Relaxed crystal structures

AgO (Fm-3m), relaxed in PBE:
{"group": "Fm-3m", "cell": {"a": 4.672}, "sites": [["Ag", "4a", 0, 0, 0], ["O", "4b", 0.5, 0.5, 0.5]]}

AgO (C2/m), relaxed in PBE:
{"group": "C2/m", "cell": {"a": 6.579, "b": 3.097, "c": 6.159, "beta": 113.17}, "sites": [["Ag", "2a", 0, 0, 0], ["Ag", "2d", 0, 0.5, 0.5], ["O", "4i", 0.1338, 0, 0.7365]]}

AgO (Pm-3n), relaxed in PBE:
{"group": "Pm-3n", "cell": {"a": 6}, "sites": [["Ag", "2a", 0, 0, 0], ["Ag", "6c", 0.25, 0, 0.5], ["O", "8e", 0.25, 0.25, 0.25]]}

AgO (I41/amd), relaxed in PBE:
{"group": "I4_1/amd", "origin": 2, "cell": {"a": 6.159, "c": 11.238}, "sites": [["Ag", "8c", 0, 0, 0], ["Ag", "8e", 0, 0.25, 0.4994], ["O", "16g", 0.7575, 0.0075, 0.875]]}

AgO (P63/mmc), relaxed in PBE:
{"group": "P6_3/mmc", "cell": {"a": 3.225, "c": 5.747}, "sites": [["Ag", "2a", 0, 0, 0], ["O", "2c", "1/3", "2/3", 0.25]]}

AgO (P4/mbm), relaxed in PBE:
{"group": "P4/mbm", "cell": {"a": 5.863, "c": 3.325}, "sites": [["Ag", "2a", 0, 0, 0], ["Ag", "2c", 0, 0.5, 0.5], ["O", "4g", 0.1626, 0.6626, 0]]}

AgO (P63/mmc), relaxed in PBE:
{"group": "P6_3/mmc", "cell": {"a": 4.109, "c": 7.61}, "sites": [["Ag", "2a", 0, 0, 0], ["Ag", "2c", "1/3", "2/3", 0.25], ["O", "4f", "1/3", "2/3", 0.6478]]}

AgO (P4/mmm), relaxed in PBE:
{"group": "P4/mmm", "cell": {"a": 4.154, "c": 3.114}, "sites": [["Ag", "1a", 0, 0, 0], ["Ag", "1d", 0.5, 0.5, 0.5], ["O", "2f", 0, 0.5, 0]]}
